Relaxed point defects in Cd2SnSiP4 (I-4)

Each is one defect in a periodic cell, named by the atoms that it adds and removes. Nearby atoms may have rearranged, and its site needn't be the most stable one. Unless it was free, the lattice is the bulk crystal's, which may come from another functional.

Cu in place of one Cd atom (Cd23CuP48Si12Sn12, atomic moments summing to 0.6 μB), relaxed in r2SCAN:
96
Lattice="-8.7151 -8.7151 -5.527 8.7151 -8.7151 -5.527 5.8101 -5.8101 11.0539" pbc="T T T"
P 1.498 -16.221 -9.724
Cd 0.026 -14.578 -8.342
P 1.567 -18.733 -7.006
P -4.253 -12.894 -6.998
P 1.576 -12.931 -7.031
Sn 0.004 -17.419 -5.529
Cd 2.918 -14.508 -5.521
Sn 0.001 -11.637 -5.537
Sn 5.855 -11.587 -5.511
Cd -2.905 -8.713 -5.524
Cd 2.914 -8.722 -5.522
P 7.209 -9.903 -4.193
P -4.526 -10.051 -4.051
P 1.287 -10.055 -4.051
P 4.506 -19.046 -4.011
P 1.304 -15.85 -4.04
P -1.289 -13.201 -4.046
P 4.54 -13.17 -4.045
P -1.289 -7.381 -4.041
P 4.52 -7.378 -4.043
Si 0.005 -14.526 -2.755
Si 5.81 -14.516 -2.755
Cd -2.906 -11.622 -2.768
Cd 2.911 -11.616 -2.76
Cd 8.691 -11.564 -2.822
Si -5.86 -8.724 -2.811
Si -0.001 -8.72 -2.76
Si 5.853 -8.71 -2.803
Cd 2.908 -5.806 -2.757
Cd 2.915 -17.43 -2.749
Cd -2.912 -5.818 -2.75
P -1.318 -15.826 -1.47
P 4.484 -15.806 -1.459
P 1.332 -13.228 -1.473
P 7.157 -13.21 -1.494
P -1.334 -10.012 -1.472
P 4.523 -10.013 -1.505
P -4.524 -7.432 -1.498
P 1.334 -7.429 -1.479
P 7.14 -7.408 -1.48
P -1.334 -4.202 -1.471
P 4.614 -21.731 -1.319
Sn 2.943 -20.37 0.001
Cd 5.81 -17.435 0.015
Sn 2.891 -14.523 0.021
Sn 8.735 -14.515 0.004
Cd 0 -11.622 0.012
Cd 5.818 -11.621 0.009
Cd 11.614 -11.63 0.003
Sn -2.939 -8.74 0.001
Sn 2.932 -8.718 -0.021
Cd 0.001 -5.817 0.008
Cd 5.798 -5.799 -0.003
Sn 2.869 -2.869 -0.018
Cu 0 -0.006 0.005
P 4.197 -18.765 1.494
P 1.593 -16.095 1.509
P 7.431 -16.089 1.481
P -1.612 -12.958 1.491
P 10.032 -12.958 1.521
P 4.199 -12.948 1.487
P 1.633 -10.287 1.472
P 7.44 -10.288 1.486
P -1.639 -7.147 1.472
P 4.199 -7.139 1.478
P 1.608 -4.468 1.481
Cd -0.001 -8.715 2.748
Si 2.899 -17.431 2.772
Si 8.723 -17.434 2.761
Cd -0.055 -14.555 2.825
Cd 5.817 -14.517 2.781
Cd 11.679 -14.511 2.834
Si -2.898 -11.659 2.819
Si 2.907 -11.62 2.776
Si 8.728 -11.616 2.785
Cd 5.811 -8.715 2.768
Si 2.905 -5.805 2.759
P 1.57 -12.92 4.045
P 1.577 -7.103 4.044
P 4.238 -4.521 4.049
P 4.237 -16.141 4.05
P 10.054 -16.144 4.052
P 7.39 -12.897 4.073
P -1.565 -10.321 4.051
P 4.237 -10.323 4.059
P 10.074 -10.34 4.064
Sn -0.033 -11.66 5.532
Cd 2.888 -8.728 5.538
Cd 8.728 -8.729 5.538
Sn 5.811 -5.819 5.536
Sn 5.816 -11.593 5.557
P 1.272 -10.075 7.006
P 4.507 -7.387 7.018
P 7.104 -10.008 7.051
Si 5.807 -8.674 8.349
P 7.01 -7.312 9.723

Cr in place of one Sn atom (Cd12CrP24Si6Sn5, charge +2, atomic moments summing to 1.8 μB), loosely relaxed in r2SCAN:
48
Lattice="2.905 -8.7151 -5.527 2.905 8.7151 -5.527 8.7151 -2.905 5.527" pbc="T T T"
Cd 5.805 -2.875 -8.211
Si 8.695 0.026 -8.221
Cd 5.809 2.867 -8.205
P 4.223 -4.516 -6.976
P 7.281 -1.135 -6.856
P 4.326 1.131 -6.889
Cd 2.936 2.928 -5.567
Sn 5.801 -5.828 -5.518
Cd 2.901 -2.86 -5.5
Cd 8.676 -2.927 -5.53
Cr 5.789 -0.015 -5.534
Cd 8.697 2.86 -5.514
Cd 2.922 8.685 -5.538
P 4.715 -1.497 -4.185
P 6.896 1.484 -4.208
P 10.35 -1.593 -4.066
P 4.502 -7.398 -4.028
P 7.105 -4.259 -4.04
P 12.927 -4.245 -4.047
P 4.483 4.276 -4.031
Cd 2.941 -0.019 -2.851
Cd 8.664 -0.002 -2.859
Cd 8.734 -5.823 -2.764
Si 5.833 -2.907 -2.771
Si 5.766 2.877 -2.789
Cd 8.722 5.797 -2.757
Si 11.636 -2.925 -2.743
P 10.265 1.591 -1.553
P 10.308 -10.011 -1.501
P 4.493 -4.178 -1.467
P 10.282 -4.201 -1.477
P 1.353 -1.6 -1.528
P 7.141 -1.592 -1.495
P 4.463 1.581 -1.484
P 7.11 4.186 -1.516
P 7.171 -7.416 -1.45
Sn 8.755 -8.719 0.014
Sn 2.902 -2.886 0.009
Sn 8.708 -2.898 -0.014
Cd 5.803 -0.02 0.026
Sn 8.721 2.891 -0.019
P 10.032 -1.319 1.444
P 10.062 -7.158 1.523
P 7.414 -4.492 1.472
P 4.162 -1.301 1.53
P 7.43 1.323 1.467
Si 8.725 -5.821 2.744
Si 8.745 -0.003 2.752

Cr in place of one Sn atom (Cd12CrP24Si6Sn5, atomic moments summing to 1.9 μB), relaxed in r2SCAN:
48
Lattice="2.905 -8.7151 -5.527 2.905 8.7151 -5.527 8.7151 -2.905 5.527" pbc="T T T"
Si 8.694 0.003 -8.265
Cd 5.815 -2.856 -8.225
Cd 5.803 2.861 -8.223
P 4.231 -4.512 -6.99
P 7.307 -1.159 -6.889
P 4.32 1.151 -6.9
Cd 2.939 2.893 -5.554
Sn 5.801 -5.816 -5.524
Cd 2.93 -2.866 -5.485
Cd 8.684 -2.893 -5.538
Cr 5.802 -0.013 -5.541
Cd 8.682 2.849 -5.512
P 4.677 -1.493 -4.158
P 6.929 1.485 -4.176
P 12.921 -4.244 -4.06
P 4.508 -7.385 -4.036
P 7.109 -4.247 -4.041
P 10.343 -1.58 -4.047
P 4.49 4.266 -4.033
Cd 8.728 -5.816 -2.761
Si 5.821 -2.895 -2.776
Cd 2.957 -0.019 -2.824
Cd 8.659 0.008 -2.838
Si 5.78 2.887 -2.791
Cd 8.718 5.802 -2.765
Si 11.643 -2.917 -2.749
P 10.302 -10.016 -1.491
P 7.154 -7.426 -1.472
P 4.485 -4.184 -1.477
P 10.292 -4.202 -1.475
P 1.349 -1.612 -1.513
P 7.142 -1.604 -1.477
P 4.471 1.604 -1.479
P 10.272 1.588 -1.519
P 7.12 4.187 -1.503
Sn 8.737 -8.723 0
Sn 2.901 -2.899 -0.002
Sn 8.71 -2.906 -0.005
Cd 0.018 -0.01 -0.01
Cd 5.796 -0.008 0.016
Sn 8.711 2.898 -0.013
P 10.042 -7.159 1.504
P 7.413 -4.506 1.463
P 4.175 -1.329 1.506
P 10.02 -1.333 1.468
P 7.429 1.323 1.477
Si 8.718 -5.826 2.749
Si 8.729 -0.003 2.758

Cr in place of one Sn atom (Cd12CrP24Si6Sn5, charge -2, atomic moments summing to 3.1 μB), relaxed in r2SCAN:
48
Lattice="2.905 -8.7151 -5.527 2.905 8.7151 -5.527 8.7151 -2.905 5.527" pbc="T T T"
Cd 5.816 -0.007 -11.033
Cd 5.859 -2.838 -8.263
Si 8.722 -0.036 -8.311
Cd 5.768 2.812 -8.23
P 4.236 -4.493 -7.019
P 7.292 -1.116 -7.012
P 4.301 1.118 -6.974
Cd 8.593 -2.798 -5.595
Cd 3.002 2.817 -5.573
Sn 5.815 -5.791 -5.544
Cd 2.945 -2.868 -5.459
Cr 5.82 0.009 -5.514
Sn 11.602 0.004 -5.526
Cd 8.675 2.834 -5.468
Sn 5.817 5.771 -5.525
P 4.548 -7.379 -4.064
P 10.285 -1.573 -4.069
P 4.592 -1.521 -4.092
P 7.035 1.516 -4.074
P 7.088 -4.211 -4.048
P 12.888 -4.232 -4.048
P 4.519 4.219 -4.024
Cd 8.705 -5.793 -2.774
Si 5.737 -2.897 -2.779
Si 11.601 -2.879 -2.769
Cd 2.963 -0.046 -2.789
Cd 8.672 0.032 -2.789
Si 5.87 2.883 -2.779
Si 11.624 2.88 -2.757
Cd 8.72 5.797 -2.752
P 10.3 -9.998 -1.477
P 7.146 -7.42 -1.5
P 4.479 -4.247 -1.47
P 10.285 -4.211 -1.481
P 1.334 -1.627 -1.468
P 7.139 -1.648 -1.489
P 4.489 1.632 -1.485
P 10.308 1.585 -1.457
P 7.109 4.233 -1.443
Sn 8.715 -2.918 0.002
Cd 5.825 -0.006 -0.033
Sn 8.716 2.915 -0.013
P 10.018 -7.159 1.495
P 7.424 -4.505 1.487
P 4.228 -1.345 1.452
P 10.023 -1.338 1.483
P 7.424 1.33 1.47
Si 8.73 0.003 2.752

Cr in place of one Sn atom (Cd12CrP24Si6Sn5, charge -4, atomic moments summing to 3.1 μB), loosely relaxed in r2SCAN:
48
Lattice="2.905 -8.7151 -5.527 2.905 8.7151 -5.527 8.7151 -2.905 5.527" pbc="T T T"
Cd 5.841 -2.811 -8.284
Si 8.717 -0.058 -8.276
Cd 5.714 2.851 -8.271
P 4.241 -4.503 -7.038
P 7.325 -1.186 -7.003
P 4.278 1.161 -7.018
Cd 8.599 -2.837 -5.581
Cr 5.798 -0.007 -5.561
Cd 3.026 2.847 -5.65
Sn 5.798 -5.807 -5.531
Cd 8.663 2.771 -5.455
Sn 5.824 5.789 -5.525
Cd 2.971 -2.866 -5.44
Sn 11.616 -0.126 -5.437
P 4.653 -1.55 -4.088
P 6.966 1.505 -4.077
P 4.537 -7.383 -4.031
P 7.094 -4.261 -4.023
P 12.859 -4.164 -4.042
P 4.51 4.239 -4.043
P 10.11 -1.599 -3.938
Si 5.737 -2.941 -2.765
Cd 3.02 -0.063 -2.818
Si 5.872 2.914 -2.796
Cd 8.716 -5.849 -2.728
Si 11.539 -2.834 -2.744
Cd 8.593 0.098 -2.731
P 10.354 -9.994 -1.581
P 7.165 -7.483 -1.453
P 10.301 -4.237 -1.461
P 7.107 -1.67 -1.458
P 10.315 1.639 -1.468
P 4.496 1.655 -1.489
P 7.128 4.246 -1.456
P 4.468 -4.281 -1.449
P 1.35 -1.581 -1.448
Cd 11.614 -11.576 0.005
Sn 8.732 -2.919 0.002
Cd 5.828 0.017 -0.03
Sn 8.734 2.95 -0.012
P 4.239 -1.321 1.449
P 10.118 -1.332 1.417
P 9.98 -7.091 1.485
P 7.421 -4.508 1.47
P 7.47 1.327 1.458
Cd 5.835 -2.905 2.742
Si 8.793 -0.041 2.683
Si 8.738 -5.783 2.771

Cr in place of one Sn atom (Cd12CrP24Si6Sn5, charge -3, atomic moments summing to 3.6 μB), relaxed in r2SCAN:
48
Lattice="2.905 -8.7151 -5.527 2.905 8.7151 -5.527 8.7151 -2.905 5.527" pbc="T T T"
Cd 5.816 -0.012 -11.022
Cd 5.86 -2.829 -8.275
Si 8.721 -0.079 -8.302
Cd 5.749 2.809 -8.228
P 4.237 -4.491 -7.016
P 7.329 -1.179 -7.014
P 4.267 1.175 -6.956
Cd 8.614 -2.811 -5.592
Cd 2.973 2.832 -5.574
Sn 5.811 -5.806 -5.537
Cr 5.822 -0.011 -5.55
Sn 11.589 0.012 -5.522
Sn 5.82 5.766 -5.535
Cd 2.969 -2.845 -5.449
Cd 8.646 2.798 -5.442
P 10.26 -1.551 -4.068
P 4.642 -1.534 -4.093
P 6.983 1.499 -4.071
P 4.551 -7.394 -4.045
P 7.095 -4.233 -4.047
P 12.868 -4.204 -4.026
P 4.516 4.226 -4.036
Cd 8.714 -5.799 -2.762
Si 5.732 -2.929 -2.781
Cd 3.008 -0.057 -2.813
Cd 8.644 0.063 -2.799
Si 5.88 2.901 -2.791
Si 11.623 2.89 -2.752
Cd 8.719 5.794 -2.761
Si 11.595 -2.821 -2.748
P 10.294 -10 -1.468
P 7.136 -7.427 -1.504
P 4.478 -4.276 -1.459
P 10.297 -4.201 -1.478
P 7.138 -1.662 -1.5
P 1.343 -1.612 -1.477
P 4.495 1.646 -1.493
P 10.301 1.605 -1.459
P 7.121 4.232 -1.439
Cd 5.836 0 -0.057
Sn 8.714 -2.916 0
Sn 8.725 2.933 -0.011
P 4.246 -1.344 1.427
P 10.01 -7.14 1.486
P 7.424 -4.51 1.482
P 10.022 -1.342 1.498
P 7.438 1.328 1.468
Si 8.731 -0.001 2.763

Cr in place of one Sn atom (Cd12CrP24Si6Sn5, charge -1, atomic moments summing to 2.6 μB), relaxed in r2SCAN:
48
Lattice="2.905 -8.7151 -5.527 2.905 8.7151 -5.527 8.7151 -2.905 5.527" pbc="T T T"
Cd 5.828 -2.867 -8.262
Si 8.664 -0.026 -8.261
Cd 5.776 2.828 -8.207
P 4.233 -4.516 -7.011
P 7.242 -1.175 -6.943
P 4.288 1.099 -6.939
Cd 8.623 -2.83 -5.559
Cd 2.981 2.849 -5.563
Sn 5.806 -5.813 -5.532
Cd 2.939 -2.89 -5.476
Sn 11.619 -0.006 -5.528
Cr 5.83 0.076 -5.504
Cd 8.687 2.861 -5.494
Sn 5.807 5.804 -5.528
P 4.662 -1.517 -4.19
P 12.903 -4.246 -4.066
P 10.31 -1.575 -4.057
P 7.018 1.541 -4.068
P 4.511 -7.383 -4.045
P 7.102 -4.242 -4.043
P 4.515 4.24 -4.035
Cd 8.709 -5.824 -2.766
Si 5.79 -2.89 -2.797
Si 11.609 -2.918 -2.778
Cd 3.005 -0.031 -2.845
Cd 8.682 0.024 -2.796
Si 5.843 2.913 -2.764
Cd 8.717 5.8 -2.76
P 10.297 -10.012 -1.488
P 7.132 -7.433 -1.48
P 4.479 -4.196 -1.484
P 10.285 -4.224 -1.482
P 1.364 -1.601 -1.513
P 7.135 -1.62 -1.48
P 4.49 1.624 -1.483
P 10.307 1.593 -1.477
P 7.115 4.241 -1.447
Sn 8.717 -2.911 -0.011
Cd 0.014 -0.014 -0.007
Cd 5.795 -0.009 0.006
Sn 8.71 2.906 -0.02
P 10.029 -7.169 1.506
P 7.429 -4.5 1.474
P 4.175 -1.333 1.501
P 10.025 -1.339 1.47
P 7.43 1.32 1.47
Si 8.728 -5.823 2.763
Si 8.73 -0.009 2.751

Cr in place of one Sn atom (Cd12CrP24Si6Sn5, charge +1, atomic moments summing to 1.3 μB), loosely relaxed in r2SCAN:
48
Lattice="2.905 -8.7151 -5.527 2.905 8.7151 -5.527 8.7151 -2.905 5.527" pbc="T T T"
Si 8.701 0.01 -8.269
Cd 5.812 -2.88 -8.223
Cd 5.813 2.868 -8.215
P 4.232 -4.524 -6.989
P 7.299 -1.138 -6.873
P 4.329 1.115 -6.891
Cd 2.945 2.907 -5.558
Sn 5.796 -5.837 -5.525
Cd 2.906 -2.87 -5.513
Cd 8.693 -2.924 -5.533
Cr 5.8 -0.028 -5.541
Cd 8.706 2.841 -5.519
P 4.713 -1.5 -4.186
P 6.903 1.472 -4.204
P 7.102 -4.259 -4.053
P 12.939 -4.254 -4.059
P 10.362 -1.584 -4.074
P 4.493 -7.391 -4.026
P 4.503 4.264 -4.038
Cd 8.681 -0.013 -2.854
Cd 8.732 -5.83 -2.775
Si 5.835 -2.912 -2.77
Si 11.648 -2.933 -2.765
Cd 2.943 -0.017 -2.834
Si 5.773 2.876 -2.784
Cd 8.72 5.8 -2.759
P 10.318 -10.028 -1.498
P 7.164 -7.431 -1.47
P 4.495 -4.188 -1.468
P 10.285 -4.203 -1.49
P 1.36 -1.616 -1.521
P 7.143 -1.597 -1.494
P 4.475 1.581 -1.479
P 10.276 1.585 -1.541
P 7.128 4.17 -1.507
Sn 8.768 -8.722 -0.013
Sn 2.912 -2.894 -0.004
Sn 8.707 -2.908 -0.016
Cd 0.029 -0.019 -0.019
Cd 5.796 -0.024 0.023
Sn 8.717 2.879 -0.013
P 10.027 -1.336 1.448
P 10.058 -7.163 1.512
P 7.412 -4.504 1.467
P 4.177 -1.336 1.517
P 7.434 1.309 1.472
Si 8.728 -5.823 2.743
Si 8.736 -0.014 2.75
